Relaxed surfaces of CoNi6Ga (P-6m2)

Miller indices refer to the conventional cell with roughly a = 5.0 Å, c = 16.2 Å. A slab's termination, or an adsorbate's site, needn't be the most stable one. Unless it was free, the lattice is the bulk crystal's, which may come from another functional.

A (0001) slab (4 Co, 4 Ga and 24 Ni atoms, net moment 21.4 μB), relaxed in r2SCAN with the first 16 atoms held:
32
Lattice="4.9669 0 0 -2.4834 4.3014 0 0 0 28.2117" pbc="T T F"
Ga 0 0 11.072
Ni -1.231 2.157 11.073
Ni 1.231 2.157 11.073
Ni 0 4.289 11.073
Ni 0 1.443 13.121
Ga 2.483 1.434 13.108
Ni -1.234 3.58 13.121
Ni 1.234 3.58 13.121
Ni 1.225 0.707 15.162
Ni 3.742 0.707 15.162
Ni 0 2.868 15.165
Ni 2.483 2.887 15.162
Co 0 0 17.155
Co -1.239 2.152 17.155
Co 1.239 2.152 17.155
Co 0 4.298 17.155
Ga 0 0 6.863
Ni -1.239 2.152 7.062
Ni 1.239 2.152 7.062
Ni 0 4.298 7.062
Ni 1.26 0.727 9.047
Ni 3.707 0.727 9.047
Ni 2.483 2.847 9.047
Ni 0 2.868 9.024
Ni 1.233 0.712 19.147
Ni 3.733 0.712 19.147
Ni 0 2.868 19.137
Ni 2.483 2.877 19.147
Ni 0 1.438 21.131
Ni -1.238 3.582 21.131
Ni 1.238 3.582 21.131
Ga 2.483 1.434 21.343

A (10-10) slab (12 Co, 12 Ga and 72 Ni atoms, net moment 64.5 μB), relaxed in r2SCAN with the first 44 atoms held:
96
Lattice="4.9669 0 0 0 16.2264 0 0 0 27.6397" pbc="T T F"
Ni 0 1.99 11.311
Ni 2.483 1.993 11.292
Ni 0 8.113 11.311
Ni 2.483 8.113 11.339
Ni 0 14.237 11.311
Ni 2.483 14.233 11.292
Co 1.239 0 12.027
Co 3.728 0 12.027
Ni 1.231 6.082 12.022
Ni 3.736 6.082 12.022
Ni 1.231 10.145 12.022
Ni 3.736 10.145 12.022
Ni 0 4.034 12.736
Ga 2.483 4.047 12.745
Ni 0 12.193 12.736
Ga 2.483 12.179 12.745
Ni 1.266 8.113 13.448
Ni 3.701 8.113 13.448
Ni 1.225 1.993 13.472
Ni 3.742 1.993 13.472
Ni 1.225 14.233 13.472
Ni 3.742 14.233 13.472
Co 0 0 14.179
Co 2.483 0 14.182
Ga 0 6.083 14.179
Ni 2.483 6.082 14.192
Ga 0 10.143 14.179
Ni 2.483 10.145 14.192
Ni 1.25 4.034 14.901
Ni 3.717 4.034 14.901
Ni 1.25 12.193 14.901
Ni 3.717 12.193 14.901
Ni 0 1.993 15.593
Ni 2.483 1.99 15.613
Ni 0 8.113 15.641
Ni 2.483 8.113 15.613
Ni 0 14.233 15.593
Ni 2.483 14.237 15.613
Co 1.244 0 16.328
Co 3.723 0 16.328
Ni 1.253 6.082 16.324
Ni 3.714 6.082 16.324
Ni 1.253 10.145 16.324
Ni 3.714 10.145 16.324
Ni 0 8.113 7.164
Ni 2.483 8.113 7.194
Ni 1.246 6.082 7.762
Ni 3.721 6.082 7.762
Ni 1.246 10.144 7.762
Ni 3.721 10.144 7.762
Ga 0 3.986 8.311
Ga 0 12.241 8.311
Ni 2.483 4.042 8.464
Ni 2.483 12.185 8.464
Ni 1.246 1.998 9.22
Ni 3.721 1.998 9.22
Ni 1.21 8.113 9.194
Ni 3.757 8.113 9.194
Ni 1.246 14.229 9.22
Ni 3.721 14.229 9.22
Co 0 0 9.891
Co 2.483 0 9.876
Ni 0 6.057 9.887
Ga 2.483 6.076 9.895
Ni 0 10.17 9.887
Ga 2.483 10.15 9.895
Ni 1.224 4.032 10.581
Ni 3.743 4.032 10.581
Ni 1.224 12.195 10.581
Ni 3.743 12.195 10.581
Ga 0 4.055 17.027
Ni 2.483 4.057 17.037
Ga 0 12.172 17.027
Ni 2.483 12.169 17.037
Ni 1.256 2.006 17.742
Ni 3.711 2.006 17.742
Ni 1.256 14.22 17.742
Ni 3.711 14.22 17.742
Ni 1.236 8.113 17.758
Ni 3.731 8.113 17.758
Co 0 0 18.435
Co 2.483 0 18.444
Ni 0 6.073 18.457
Ni 0 10.153 18.457
Ga 2.483 6.135 18.599
Ga 2.483 10.092 18.599
Ni 1.238 4.03 19.161
Ni 3.729 4.03 19.161
Ni 1.238 12.197 19.161
Ni 3.729 12.197 19.161
Ni 0 2.009 19.82
Ni 2.483 2.001 19.831
Ni 0 14.217 19.82
Ni 2.483 14.225 19.831
Co 1.236 0 20.486
Co 3.731 0 20.486

A (10-11) slab (12 Co, 12 Ga and 72 Ni atoms, net moment 64.1 μB), relaxed in r2SCAN with the first 36 atoms held:
96
Lattice="4.9669 0 0 2.4834 16.7868 0 0 0 25.9718" pbc="T T F"
Co 3.723 15.134 10.646
Co 6.211 15.134 10.646
Ga 2.483 8.703 11.168
Ni 4.967 8.701 11.18
Ni 3.708 12.837 11.532
Ni 6.226 12.837 11.532
Ni 4.967 6.373 12.034
Ni 2.483 6.366 12.061
Ni 1.231 4.227 12.2
Ni 3.736 4.227 12.2
Ga 2.483 2.075 12.378
Ni 4.967 2.064 12.365
Ni 3.733 10.498 12.39
Ni 6.201 10.498 12.39
Ni 3.708 16.69 12.554
Ni 6.226 16.69 12.554
Co 2.483 14.582 12.727
Co 4.967 14.582 12.729
Ni 1.231 8.154 13.241
Ni 3.736 8.154 13.241
Ni 2.483 12.294 13.583
Ni 4.967 12.292 13.603
Ni 1.266 5.825 14.099
Ni 3.701 5.825 14.099
Ni 2.483 3.671 14.297
Ga 4.967 3.675 14.285
Ni 1.25 1.51 14.458
Ni 3.717 1.51 14.458
Ga 2.483 9.936 14.461
Ni 4.967 9.951 14.456
Ni 2.483 16.147 14.604
Ni 4.967 16.138 14.622
Co 3.728 14.032 14.804
Co 6.206 14.032 14.804
Ni 2.483 7.598 15.338
Ga 4.967 7.6 15.326
Ga 4.967 9.825 7.043
Ni 2.483 9.791 7.146
Ni 3.727 13.972 7.516
Ni 6.207 13.972 7.516
Ni 4.967 7.448 7.932
Ni 2.483 7.419 7.954
Ga 4.967 3.159 8.081
Ni 1.245 5.338 8.063
Ni 3.722 5.338 8.063
Ni 2.483 3.176 8.242
Ni 3.721 11.607 8.196
Ni 6.212 11.607 8.196
Ni 1.247 1.01 8.458
Ni 3.72 1.01 8.458
Co 2.483 15.687 8.598
Co 4.967 15.709 8.594
Ni 3.722 9.241 9.089
Ni 6.212 9.241 9.089
Ni 4.967 13.361 9.446
Ni 2.483 13.365 9.455
Ni 1.211 6.921 9.948
Ni 3.755 6.921 9.948
Ga 2.483 4.776 10.138
Ni 4.967 4.755 10.124
Ni 1.225 2.62 10.287
Ni 3.742 2.62 10.287
Ga 4.967 11.029 10.293
Ni 2.483 11.054 10.286
Ni 2.483 0.462 10.466
Ni 4.967 0.452 10.479
Ni 3.746 11.73 15.687
Ni 6.187 11.73 15.687
Ni 2.483 5.292 16.182
Ni 4.967 5.287 16.216
Ni 1.264 3.125 16.369
Ni 3.703 3.125 16.369
Ni 2.483 0.979 16.531
Ga 4.967 0.983 16.516
Ni 3.723 9.405 16.543
Ni 6.211 9.405 16.543
Ni 3.739 15.605 16.684
Ni 6.194 15.605 16.684
Co 2.483 13.484 16.846
Co 4.967 13.487 16.859
Ni 1.243 7.022 17.442
Ni 3.724 7.022 17.442
Ni 2.483 11.193 17.755
Ni 4.967 11.172 17.774
Ni 1.253 4.672 18.176
Ni 3.714 4.672 18.176
Ni 4.967 2.568 18.416
Ni 2.483 8.819 18.492
Ni 1.234 0.406 18.578
Ni 3.733 0.406 18.578
Ga 2.483 2.554 18.599
Ga 4.967 8.81 18.585
Ni 2.483 15.084 18.698
Ni 4.967 15.073 18.705
Co 3.719 12.981 18.836
Co 6.215 12.981 18.836
